Relaxed structures: Ba(110) on Sr-ended SrZrO3(101) (orthorhombic perovskite structure)

The metal film is strained to fit the substrate, and the learned potential PET-MAD placed it. DFT then relaxed the substrate's upper half and the film's two nearest planes, with the rest of the film rigid.

The interface (32 Ba, 48 O, 16 Sr and 16 Zr atoms), relaxed in r2SCAN+rVV10:
112
Lattice="8.2028 0 0 0 16.3749 0 0 0 30.7996" pbc="T T F"
O 4.224 2.042 5.5
O 4.224 10.229 5.5
O 2.16 4.237 5.731
O 8.1 6.135 5.691
O 2.164 8.024 5.724
O 2.16 12.425 5.731
O 8.1 14.323 5.691
O 2.164 16.212 5.724
Zr 4.196 0.063 5.964
Zr 4.192 4.021 5.963
Zr 0.12 4.105 5.985
Zr 0.126 8.172 5.985
Zr 4.196 8.251 5.964
Zr 4.192 12.208 5.963
Zr 0.12 12.293 5.985
Zr 0.126 16.359 5.985
O 4.343 6.136 6.148
O 4.343 14.323 6.148
O 0.217 2.044 6.199
O 0.217 10.232 6.199
O 6.255 0.105 6.282
O 6.255 3.98 6.286
O 6.255 8.293 6.282
O 6.255 12.167 6.286
Sr 2.253 6.137 7.576
Sr 2.253 14.324 7.576
Sr 6.393 6.141 7.815
Sr 6.393 14.328 7.815
O 3.889 0.325 7.914
O 3.889 3.769 7.914
O 0.383 4.418 7.916
O 0.383 7.863 7.916
O 3.889 8.512 7.914
O 3.889 11.956 7.914
O 0.383 12.606 7.916
O 0.383 16.05 7.916
Sr 6.082 2.047 8.014
Sr 6.082 10.234 8.014
Sr 2.035 2.047 8.07
Sr 2.035 10.234 8.07
O 8.02 2.045 9.678
O 3.807 6.14 9.698
O 8.022 10.234 9.679
O 3.814 14.329 9.696
O 6.22 4.387 9.767
O 6.209 7.894 9.764
O 6.222 12.573 9.756
O 6.233 16.082 9.766
Zr 0.073 4.111 10.02
Zr 4.168 4.106 10.006
Zr 0.061 8.166 10.018
Zr 4.152 8.175 10.007
Zr 0.074 12.3 10.016
Zr 4.165 12.294 10.005
Zr 0.088 16.357 10.02
Zr 4.179 16.362 10.005
O 2.127 0.302 10.225
O 4.492 2.047 10.186
O 2.114 3.79 10.218
O 2.1 8.488 10.226
O 4.48 10.234 10.175
O 2.113 11.98 10.238
O 0.253 6.139 10.388
O 0.272 14.327 10.388
Sr 2.304 6.132 11.783
Sr 6.214 6.147 11.781
Sr 2.333 14.339 11.783
Sr 6.254 14.324 11.778
Sr 6.301 2.034 11.862
Sr 1.946 2.052 11.922
Sr 1.877 10.224 11.926
Sr 6.255 10.239 11.861
O 4.322 4.432 12.041
O 4.303 7.849 12.044
O 4.356 12.625 12.038
O 4.364 16.039 12.04
O 8.112 0.333 12.064
O 8.087 3.756 12.06
O 8.039 8.518 12.059
O 8.054 11.946 12.058
Ba 4.202 12.334 14.643
Ba 0.195 -0.001 14.706
Ba 0.044 4.081 14.7
Ba 4.206 4.137 14.679
Ba 4.048 8.139 14.68
Ba 8.096 8.191 14.707
Ba 0.042 12.267 14.679
Ba 4.348 16.321 14.681
Ba 2.426 2.027 18.242
Ba 5.218 10.235 18.223
Ba 6.531 2.034 18.261
Ba 1.812 6.123 18.269
Ba 5.908 6.131 18.273
Ba 1.107 10.23 18.264
Ba 3.129 14.295 18.272
Ba 7.22 14.303 18.265
Ba 0.067 4.072 21.802
Ba 4.168 4.072 21.802
Ba 3.143 8.166 21.802
Ba 7.244 8.166 21.802
Ba 2.117 12.26 21.802
Ba 6.219 12.26 21.802
Ba 1.092 16.354 21.802
Ba 5.193 16.354 21.802
Ba 2.63 2.026 25.344
Ba 6.731 2.026 25.344
Ba 1.605 6.119 25.344
Ba 5.706 6.119 25.344
Ba 0.579 10.213 25.344
Ba 4.681 10.213 25.344
Ba 3.655 14.307 25.344
Ba 7.757 14.307 25.344

The strained film alone (32 Ba atoms), relaxed in r2SCAN+rVV10:
32
Lattice="8.2028 0 0 0 16.3749 0 0 0 30.7996" pbc="T T F"
Ba 4.23 12.231 14.568
Ba 0.156 12.261 14.558
Ba 5.594 0.008 14.758
Ba 4.132 4.031 14.807
Ba 0.068 4.086 14.787
Ba 2.707 8.211 14.757
Ba 6.839 8.173 14.754
Ba 1.518 16.346 14.752
Ba 2.656 2.038 18.22
Ba 6.755 2.043 18.212
Ba 1.586 6.109 18.2
Ba 5.691 6.105 18.208
Ba 0.696 10.22 18.198
Ba 4.791 10.213 18.211
Ba 3.526 14.303 18.181
Ba 7.632 14.304 18.188
Ba 0.067 4.072 21.802
Ba 4.168 4.072 21.802
Ba 3.143 8.166 21.802
Ba 7.244 8.166 21.802
Ba 2.117 12.26 21.802
Ba 6.219 12.26 21.802
Ba 1.092 16.354 21.802
Ba 5.193 16.354 21.802
Ba 2.63 2.026 25.344
Ba 6.731 2.026 25.344
Ba 1.605 6.119 25.344
Ba 5.706 6.119 25.344
Ba 0.579 10.213 25.344
Ba 4.681 10.213 25.344
Ba 3.655 14.307 25.344
Ba 7.757 14.307 25.344

The substrate's slab alone (48 O, 16 Sr and 16 Zr atoms), relaxed in r2SCAN+rVV10:
80
Lattice="8.2028 0 0 0 16.3749 0 0 0 30.7996" pbc="T T F"
O 4.224 2.042 5.5
O 4.224 10.229 5.5
O 2.16 4.237 5.731
O 8.1 6.135 5.691
O 2.164 8.024 5.724
O 2.16 12.425 5.731
O 8.1 14.323 5.691
O 2.164 16.212 5.724
Zr 4.196 0.063 5.964
Zr 4.192 4.021 5.963
Zr 0.12 4.105 5.985
Zr 0.126 8.172 5.985
Zr 4.196 8.251 5.964
Zr 4.192 12.208 5.963
Zr 0.12 12.293 5.985
Zr 0.126 16.359 5.985
O 4.343 6.136 6.148
O 4.343 14.323 6.148
O 0.217 2.044 6.199
O 0.217 10.232 6.199
O 6.255 0.105 6.282
O 6.255 3.98 6.287
O 6.255 8.293 6.282
O 6.255 12.167 6.287
Sr 2.253 6.137 7.576
Sr 2.253 14.324 7.576
Sr 6.393 6.141 7.815
Sr 6.393 14.328 7.815
O 3.889 0.325 7.914
O 3.889 3.769 7.914
O 0.383 4.418 7.916
O 0.383 7.863 7.916
O 3.889 8.512 7.914
O 3.889 11.956 7.914
O 0.383 12.606 7.916
O 0.383 16.05 7.916
Sr 6.082 2.047 8.014
Sr 6.082 10.234 8.014
Sr 2.035 2.047 8.07
Sr 2.035 10.234 8.07
O 7.983 2.045 9.698
O 3.736 6.14 9.71
O 7.983 10.233 9.698
O 3.736 14.327 9.71
O 6.223 4.456 9.78
O 6.223 7.823 9.78
O 6.223 12.644 9.78
O 6.223 16.01 9.78
Zr 0.073 4.12 10.037
Zr 4.167 4.097 10.02
Zr 0.073 8.158 10.038
Zr 4.167 8.182 10.02
Zr 0.073 12.308 10.037
Zr 4.167 12.284 10.02
Zr 0.073 16.346 10.038
Zr 4.167 16.37 10.02
O 2.112 0.365 10.247
O 4.577 2.046 10.175
O 2.112 3.725 10.245
O 2.112 8.553 10.247
O 4.577 10.233 10.175
O 2.112 11.912 10.245
O 0.329 6.139 10.45
O 0.329 14.327 10.45
Sr 2.414 6.14 11.814
Sr 6.216 6.139 11.812
Sr 2.414 14.328 11.814
Sr 6.216 14.327 11.812
Sr 6.288 2.046 11.91
Sr 6.288 10.233 11.91
O 8.065 0.372 12.036
Sr 1.763 2.046 11.971
O 8.065 3.719 12.036
O 4.327 4.459 12.01
O 4.328 7.821 12.009
O 8.065 8.559 12.036
Sr 1.763 10.233 11.971
O 8.065 11.907 12.036
O 4.327 12.646 12.01
O 4.328 16.008 12.009

The strained film alone (32 Ba atoms), relaxed in r2SCAN+rVV10:
32
Lattice="8.2028 0 0 0 16.3749 0 0 0 30.7996" pbc="T T F"
Ba 1.526 1.738 14.364
Ba 5.628 1.738 14.364
Ba 0.501 5.832 14.364
Ba 4.602 5.832 14.364
Ba 3.577 9.925 14.364
Ba 7.679 9.926 14.364
Ba 2.552 14.019 14.364
Ba 6.653 14.019 14.364
Ba 3.05 3.773 17.794
Ba 7.152 3.773 17.794
Ba 2.025 7.867 17.794
Ba 6.126 7.867 17.794
Ba 0.999 11.961 17.794
Ba 5.101 11.961 17.794
Ba 4.075 16.055 17.794
Ba 8.177 16.055 17.794
Ba 1.515 1.733 21.323
Ba 5.617 1.733 21.323
Ba 0.49 5.827 21.323
Ba 4.591 5.827 21.323
Ba 3.566 9.92 21.323
Ba 7.667 9.92 21.323
Ba 2.541 14.014 21.323
Ba 6.642 14.014 21.323
Ba 3.053 3.78 24.865
Ba 7.155 3.78 24.865
Ba 2.028 7.874 24.865
Ba 6.129 7.874 24.865
Ba 1.003 11.967 24.865
Ba 5.104 11.967 24.865
Ba 4.079 16.061 24.865
Ba 8.18 16.061 24.865
